Relaxed structures from a DFT study of EtSH adsorbed on 4H-SiC(0001), with one OH on each top Si atom

They can include metastable forms and reference structures, such as a clean host or a free molecule. Learned potentials proposed many of the starting structures, and made any amorphous part.

A slab (C50H30O12SSi48), relaxed in r2SCAN+rVV10 with the first 36 atoms held:
141
Lattice="10.6518 0 0 -5.3259 9.2248 0 0 0 32" pbc="T T F"
H 0 0 5
H 5.326 0 5
H 2.663 1.538 5
H 7.989 1.538 5
H 0 3.075 5
H 5.326 3.075 5
H -2.663 4.613 5
H 2.663 4.613 5
H 0 6.15 5
H 5.326 6.15 5
H -2.663 7.688 5
H 2.663 7.688 5
C 0 0 6.098
C 5.326 0 6.098
C 2.663 1.537 6.098
C 7.989 1.537 6.098
C 0 3.075 6.098
C 5.326 3.075 6.098
C -2.663 4.612 6.098
C 2.663 4.612 6.098
C 0 6.15 6.098
C 5.326 6.15 6.098
C -2.663 7.687 6.098
C 2.663 7.687 6.098
Si 3.551 0 6.729
Si 8.877 0 6.729
Si 0.888 1.537 6.729
Si 6.213 1.537 6.729
Si -1.775 3.075 6.729
Si 3.551 3.075 6.729
Si 0.888 4.612 6.729
Si 6.213 4.612 6.729
Si -1.775 6.15 6.729
Si 3.551 6.15 6.729
Si -4.438 7.687 6.729
Si 0.888 7.687 6.729
C 3.551 0.001 8.617
C 8.877 0 8.616
C 0.888 1.537 8.617
C 6.214 1.535 8.617
C -1.775 3.076 8.617
C 3.551 3.076 8.616
C 0.888 4.611 8.617
C 6.214 4.611 8.617
C -1.775 6.151 8.617
C 3.551 6.151 8.616
C -4.438 7.686 8.617
C 0.888 7.685 8.617
Si 2.663 1.539 9.246
Si 7.989 1.538 9.245
Si 0 3.074 9.248
Si 5.326 3.072 9.245
Si -2.662 4.614 9.247
Si 2.663 4.613 9.245
Si 0 6.147 9.248
Si 5.326 6.148 9.245
Si -2.662 7.689 9.246
Si 2.663 7.689 9.245
Si -5.325 9.223 9.246
Si 0 9.222 9.247
C 2.663 1.542 11.129
C 7.99 1.54 11.127
C 0 3.071 11.133
C 5.326 3.069 11.126
C -2.662 4.616 11.131
C 2.664 4.615 11.128
C 0 6.144 11.132
C 5.326 6.145 11.127
C -2.662 7.692 11.13
C 2.664 7.691 11.128
C 0 9.219 11.13
C 5.327 9.22 11.128
Si 1.776 0.006 11.763
Si 7.101 0.005 11.764
Si 4.438 1.53 11.763
Si 9.765 1.531 11.764
Si 1.776 3.082 11.765
Si 7.101 3.078 11.76
Si -0.887 4.607 11.772
Si 4.439 4.605 11.761
Si -3.551 6.157 11.762
Si 1.777 6.155 11.763
Si -0.887 7.679 11.768
Si 4.439 7.68 11.762
C 7.106 3.086 13.647
C 1.783 6.165 13.65
C 1.781 0.017 13.655
C 7.106 0.014 13.657
C 4.443 1.52 13.654
C 9.77 1.52 13.655
C 1.78 3.093 13.658
C -0.882 4.598 13.672
C 4.446 4.594 13.652
C -3.546 6.168 13.652
C -0.882 7.669 13.662
C 4.445 7.67 13.653
Si 2.675 1.558 14.264
Si 8.001 1.555 14.262
Si 0.012 3.054 14.271
Si 5.339 3.054 14.261
Si -2.659 4.627 14.26
Si 2.678 4.633 14.264
Si 0.018 6.133 14.278
Si 5.338 6.13 14.26
Si -2.651 7.706 14.263
Si 2.677 7.704 14.263
Si -5.313 9.204 14.262
Si 0.012 9.207 14.268
O 2.778 1.633 15.914
O 8.112 1.634 15.911
O 0.104 2.957 15.921
O 5.438 2.98 15.911
O -2.633 4.688 15.905
O 2.784 4.711 15.912
O 5.438 6.05 15.912
O 0.224 6.099 15.911
O -2.559 7.792 15.914
O 2.8 7.78 15.91
O -5.213 9.127 15.912
O 0.113 9.148 15.916
H 1.988 2.018 16.324
H 7.312 1.992 16.326
H -0.664 2.501 16.302
H 4.64 2.607 16.318
H 1.998 5.116 16.315
H 7.198 5.064 16.264
H 4.637 5.675 16.315
H 1.99 8.094 16.339
H -3.351 8.197 16.305
H 4.644 8.744 16.317
H -0.69 8.804 16.335
H -0.507 5.895 16.517
H -1.41 4.256 17.827
H -3.008 6.4 17.99
H 6.694 4.072 18.276
S -1.158 5.116 18.829
C -2.84 5.819 18.898
C 6.727 4.779 19.107
H 5.748 5.263 19.172
H -2.804 6.521 19.733
H 6.897 4.214 20.024

A slab (C50H30O12SSi48), relaxed in r2SCAN+rVV10 with the first 36 atoms held:
141
Lattice="10.6518 0 0 -5.3259 9.2248 0 0 0 32" pbc="T T F"
H 0 0 5
H 5.326 0 5
H 2.663 1.538 5
H 7.989 1.538 5
H 0 3.075 5
H 5.326 3.075 5
H -2.663 4.613 5
H 2.663 4.613 5
H 0 6.15 5
H 5.326 6.15 5
H -2.663 7.688 5
H 2.663 7.688 5
C 0 0 6.098
C 5.326 0 6.098
C 2.663 1.537 6.098
C 7.989 1.537 6.098
C 0 3.075 6.098
C 5.326 3.075 6.098
C -2.663 4.612 6.098
C 2.663 4.612 6.098
C 0 6.15 6.098
C 5.326 6.15 6.098
C -2.663 7.687 6.098
C 2.663 7.687 6.098
Si 3.551 0 6.729
Si 8.877 0 6.729
Si 0.888 1.537 6.729
Si 6.213 1.537 6.729
Si -1.775 3.075 6.729
Si 3.551 3.075 6.729
Si 0.888 4.612 6.729
Si 6.213 4.612 6.729
Si -1.775 6.15 6.729
Si 3.551 6.15 6.729
Si -4.438 7.687 6.729
Si 0.888 7.687 6.729
C 3.551 0.001 8.616
C 8.877 0.001 8.617
C 0.888 1.536 8.617
C 6.214 1.536 8.617
C -1.775 3.076 8.617
C 3.551 3.076 8.617
C 0.888 4.611 8.617
C 6.214 4.611 8.617
C -1.775 6.151 8.617
C 3.551 6.151 8.616
C -4.438 7.687 8.617
C 0.888 7.685 8.617
Si 2.663 1.539 9.245
Si 7.99 1.539 9.247
Si 0 3.073 9.247
Si 5.327 3.073 9.245
Si -2.662 4.614 9.246
Si 2.664 4.614 9.245
Si 0 6.147 9.247
Si 5.326 6.149 9.246
Si -2.663 7.689 9.245
Si 2.664 7.688 9.246
Si -5.326 9.224 9.247
Si 0 9.223 9.245
C 2.664 1.542 11.128
C 7.99 1.542 11.13
C 0.001 3.07 11.131
C 5.327 3.07 11.128
C -2.662 4.617 11.13
C 2.664 4.617 11.128
C 0 6.144 11.131
C 5.327 6.146 11.129
C -2.663 7.692 11.128
C 2.664 7.691 11.129
C 0.001 9.22 11.127
C 5.326 9.221 11.132
Si 1.776 0.007 11.764
Si 7.102 0.005 11.762
Si 4.439 1.531 11.762
Si 9.765 1.532 11.769
Si 1.777 3.081 11.763
Si 7.102 3.081 11.764
Si -0.887 4.605 11.768
Si 4.439 4.606 11.763
Si -3.55 6.157 11.763
Si 1.776 6.156 11.763
Si -0.887 7.681 11.762
Si 4.439 7.681 11.766
C 1.782 0.018 13.657
C 7.106 0.014 13.65
C 4.446 1.521 13.652
C 9.769 1.522 13.664
C 1.784 3.092 13.652
C 7.107 3.092 13.656
C -0.881 4.594 13.665
C 4.446 4.596 13.654
C -3.544 6.168 13.653
C 1.782 6.166 13.655
C -0.882 7.671 13.654
C 4.445 7.671 13.659
Si 2.678 1.558 14.263
Si 7.997 1.554 14.265
Si 0.017 3.053 14.275
Si 5.338 3.055 14.264
Si -2.653 4.632 14.263
Si 2.677 4.631 14.262
Si 0.014 6.133 14.262
Si 5.34 6.131 14.263
Si -2.65 7.708 14.264
Si 2.675 7.707 14.266
Si -5.313 9.206 14.27
Si 0.013 9.206 14.261
O 2.789 1.636 15.911
O 8.072 1.61 15.91
O 0.186 2.991 15.914
O 5.434 2.977 15.913
O -2.58 4.729 15.917
O 2.788 4.716 15.911
O 5.454 6.05 15.912
O 0.117 6.075 15.912
O -2.546 7.782 15.914
O 2.772 7.78 15.914
O -5.194 9.137 15.916
O 0.116 9.136 15.91
H 7.247 1.922 16.314
H 1.99 2.01 16.318
H 4.631 2.612 16.318
H 1.996 5.1 16.319
H 7.263 5.119 16.289
H 4.657 5.686 16.328
H -0.702 5.767 16.328
H -3.341 8.158 16.324
H 1.978 8.159 16.321
H -0.686 8.781 16.324
H -0.543 2.636 16.45
H 4.651 8.823 16.352
H 8.516 3.549 17.793
H 0.345 4.482 18.046
H -1.648 6.041 18.326
S -1.427 3.066 18.83
C -0.277 4.478 18.942
C -0.967 5.813 19.149
H -0.229 6.618 19.204
H 0.37 4.237 19.787
H -1.551 5.812 20.07

A slab (C50H30O12SSi48), relaxed in r2SCAN+rVV10 with the first 36 atoms held:
141
Lattice="10.6518 0 0 -5.3259 9.2248 0 0 0 32" pbc="T T F"
H 0 0 5
H 5.326 0 5
H 2.663 1.538 5
H 7.989 1.538 5
H 0 3.075 5
H 5.326 3.075 5
H -2.663 4.613 5
H 2.663 4.613 5
H 0 6.15 5
H 5.326 6.15 5
H -2.663 7.688 5
H 2.663 7.688 5
C 0 0 6.098
C 5.326 0 6.098
C 2.663 1.537 6.098
C 7.989 1.537 6.098
C 0 3.075 6.098
C 5.326 3.075 6.098
C -2.663 4.612 6.098
C 2.663 4.612 6.098
C 0 6.15 6.098
C 5.326 6.15 6.098
C -2.663 7.687 6.098
C 2.663 7.687 6.098
Si 3.551 0 6.729
Si 8.877 0 6.729
Si 0.888 1.537 6.729
Si 6.213 1.537 6.729
Si -1.775 3.075 6.729
Si 3.551 3.075 6.729
Si 0.888 4.612 6.729
Si 6.213 4.612 6.729
Si -1.775 6.15 6.729
Si 3.551 6.15 6.729
Si -4.438 7.687 6.729
Si 0.888 7.687 6.729
C 3.551 0.001 8.617
C 8.877 0.001 8.616
C 0.888 1.536 8.617
C 6.214 1.536 8.617
C -1.775 3.076 8.617
C 3.551 3.076 8.617
C 0.888 4.611 8.617
C 6.214 4.611 8.617
C -1.775 6.151 8.617
C 3.551 6.151 8.617
C -4.438 7.686 8.617
C 0.888 7.686 8.617
Si 2.663 1.539 9.246
Si 7.989 1.539 9.245
Si 0 3.074 9.247
Si 5.326 3.073 9.246
Si -2.662 4.614 9.246
Si 2.664 4.614 9.246
Si 0 6.148 9.246
Si 5.326 6.148 9.246
Si -2.662 7.689 9.246
Si 2.664 7.689 9.245
Si -5.325 9.223 9.246
Si 0 9.223 9.246
C 2.664 1.542 11.13
C 7.989 1.542 11.128
C 0.001 3.071 11.13
C 5.327 3.07 11.129
C -2.662 4.617 11.13
C 2.664 4.617 11.129
C 0.001 6.145 11.13
C 5.327 6.145 11.129
C -2.662 7.692 11.13
C 2.664 7.692 11.128
C 0 9.22 11.129
C 5.327 9.22 11.129
Si 1.776 0.006 11.765
Si 7.102 0.006 11.763
Si 4.439 1.531 11.764
Si 9.765 1.531 11.762
Si 1.777 3.082 11.764
Si 7.102 3.081 11.763
Si -0.887 4.607 11.767
Si 4.439 4.606 11.764
Si -3.55 6.157 11.764
Si 1.777 6.156 11.763
Si -0.887 7.68 11.766
Si 4.439 7.681 11.763
C 1.781 0.017 13.658
C 7.107 0.016 13.654
C 4.445 1.52 13.655
C 9.77 1.52 13.653
C 1.782 3.093 13.658
C 7.108 3.091 13.653
C -0.881 4.597 13.661
C 4.445 4.595 13.656
C -3.545 6.168 13.654
C 1.782 6.167 13.651
C -0.881 7.67 13.658
C 4.445 7.671 13.655
Si 2.677 1.557 14.265
Si 8.001 1.556 14.259
Si 0.012 3.055 14.26
Si 5.34 3.055 14.265
Si -2.653 4.633 14.267
Si 2.676 4.634 14.264
Si 0.015 6.131 14.27
Si 5.339 6.131 14.264
Si -2.65 7.706 14.266
Si 2.676 7.706 14.262
Si -5.314 9.205 14.265
Si 0.013 9.205 14.266
O 2.786 1.635 15.914
O 8.103 1.631 15.91
O 0.099 2.957 15.911
O 5.443 2.976 15.914
O -2.568 4.706 15.912
O 2.769 4.721 15.914
O 0.173 6.077 15.912
O 5.442 6.059 15.913
O -2.54 7.779 15.913
O 2.782 7.781 15.912
O -5.218 9.132 15.915
O 0.12 9.137 15.914
H 1.989 1.997 16.33
H 7.293 1.979 16.315
H -0.699 2.554 16.291
H 4.648 2.601 16.324
H 7.299 5.107 16.317
H 2.002 5.177 16.298
H 4.648 5.686 16.326
H -3.338 8.131 16.337
H 1.978 8.132 16.325
H -0.676 8.771 16.333
H 4.638 8.753 16.321
H -0.59 5.77 16.428
H 8.515 3.365 17.924
H 0.386 4.148 17.956
H -0.305 1.647 18.324
C -1.618 3.28 18.879
H 8.814 1.141 19.037
S -0.373 4.61 18.965
C -1.044 1.891 19.091
H 8.318 3.531 19.664
H -0.554 1.812 20.061

A slab (C50H30O12SSi48), relaxed in r2SCAN+rVV10 with the first 36 atoms held:
141
Lattice="10.6518 0 0 -5.3259 9.2248 0 0 0 32" pbc="T T F"
H 0 0 5
H 5.326 0 5
H 2.663 1.538 5
H 7.989 1.538 5
H 0 3.075 5
H 5.326 3.075 5
H -2.663 4.613 5
H 2.663 4.613 5
H 0 6.15 5
H 5.326 6.15 5
H -2.663 7.688 5
H 2.663 7.688 5
C 0 0 6.098
C 5.326 0 6.098
C 2.663 1.537 6.098
C 7.989 1.537 6.098
C 0 3.075 6.098
C 5.326 3.075 6.098
C -2.663 4.612 6.098
C 2.663 4.612 6.098
C 0 6.15 6.098
C 5.326 6.15 6.098
C -2.663 7.687 6.098
C 2.663 7.687 6.098
Si 3.551 0 6.729
Si 8.877 0 6.729
Si 0.888 1.537 6.729
Si 6.213 1.537 6.729
Si -1.775 3.075 6.729
Si 3.551 3.075 6.729
Si 0.888 4.612 6.729
Si 6.213 4.612 6.729
Si -1.775 6.15 6.729
Si 3.551 6.15 6.729
Si -4.438 7.687 6.729
Si 0.888 7.687 6.729
C 3.552 0.001 8.617
C 8.877 0.001 8.617
C 0.888 1.536 8.616
C 6.214 1.536 8.617
C -1.775 3.076 8.617
C 3.551 3.076 8.617
C 0.888 4.611 8.616
C 6.214 4.611 8.617
C -1.775 6.15 8.617
C 3.551 6.152 8.617
C -4.438 7.686 8.616
C 0.888 7.686 8.617
Si 2.664 1.539 9.245
Si 7.989 1.539 9.247
Si 0.001 3.074 9.245
Si 5.327 3.073 9.247
Si -2.663 4.613 9.247
Si 2.663 4.614 9.245
Si 0 6.148 9.246
Si 5.326 6.149 9.245
Si -2.662 7.689 9.245
Si 2.663 7.689 9.247
Si -5.325 9.223 9.245
Si 0.001 9.223 9.247
C 2.664 1.542 11.128
C 7.989 1.542 11.131
C 0.001 3.071 11.127
C 5.327 3.07 11.131
C -2.663 4.615 11.132
C 2.663 4.618 11.127
C 0 6.145 11.13
C 5.327 6.146 11.127
C -2.662 7.692 11.128
C 2.663 7.692 11.131
C 0.001 9.22 11.131
C 5.327 9.219 11.127
Si 1.776 0.006 11.762
Si 7.102 0.007 11.768
Si 4.439 1.53 11.764
Si 9.766 1.531 11.761
Si 1.777 3.082 11.762
Si 7.102 3.079 11.771
Si -0.887 4.605 11.764
Si 4.439 4.607 11.762
Si -3.55 6.157 11.762
Si 1.775 6.156 11.764
Si -0.887 7.681 11.765
Si 4.439 7.681 11.764
C 9.772 1.52 13.647
C 1.781 0.016 13.652
C 7.108 0.018 13.662
C 4.443 1.519 13.654
C 1.783 3.093 13.652
C 7.106 3.088 13.67
C -0.881 4.593 13.658
C 4.443 4.598 13.65
C -3.545 6.168 13.651
C 1.78 6.167 13.656
C -0.882 7.67 13.659
C 4.444 7.67 13.657
Si 2.675 1.556 14.261
Si 8.008 1.555 14.275
Si 0.015 3.052 14.261
Si 5.33 3.057 14.268
Si -2.652 4.633 14.262
Si 2.676 4.633 14.263
Si 0.012 6.129 14.266
Si 5.339 6.13 14.261
Si -2.651 7.707 14.264
Si 2.675 7.705 14.268
Si -5.313 9.206 14.261
Si 0.013 9.206 14.267
O 2.774 1.629 15.911
O 8.212 1.597 15.91
O 0.106 2.956 15.911
O 5.377 2.996 15.914
O -2.57 4.739 15.912
O 2.774 4.707 15.912
O 0.114 6.05 15.916
O 5.452 6.05 15.912
O -2.56 7.782 15.914
O 2.778 7.769 15.917
O -5.2 9.13 15.909
O 0.124 9.134 15.915
H 1.976 2.002 16.319
H -0.659 2.478 16.277
H 4.577 2.6 16.296
H 1.982 5.089 16.32
H 7.3 5.184 16.277
H -0.691 5.695 16.325
H 4.658 5.676 16.326
H 1.98 8.13 16.334
H -3.354 8.171 16.314
H -0.675 8.789 16.34
H 4.646 8.788 16.328
H 7.484 1.848 16.501
H 6.531 3.541 17.855
H -1.47 3.67 17.981
H -2.776 5.753 18.513
S 7.099 2.833 18.847
C -1.995 3.778 18.93
C -2.187 5.242 19.278
H -1.219 5.747 19.343
H -1.411 3.266 19.696
H -2.703 5.359 20.231
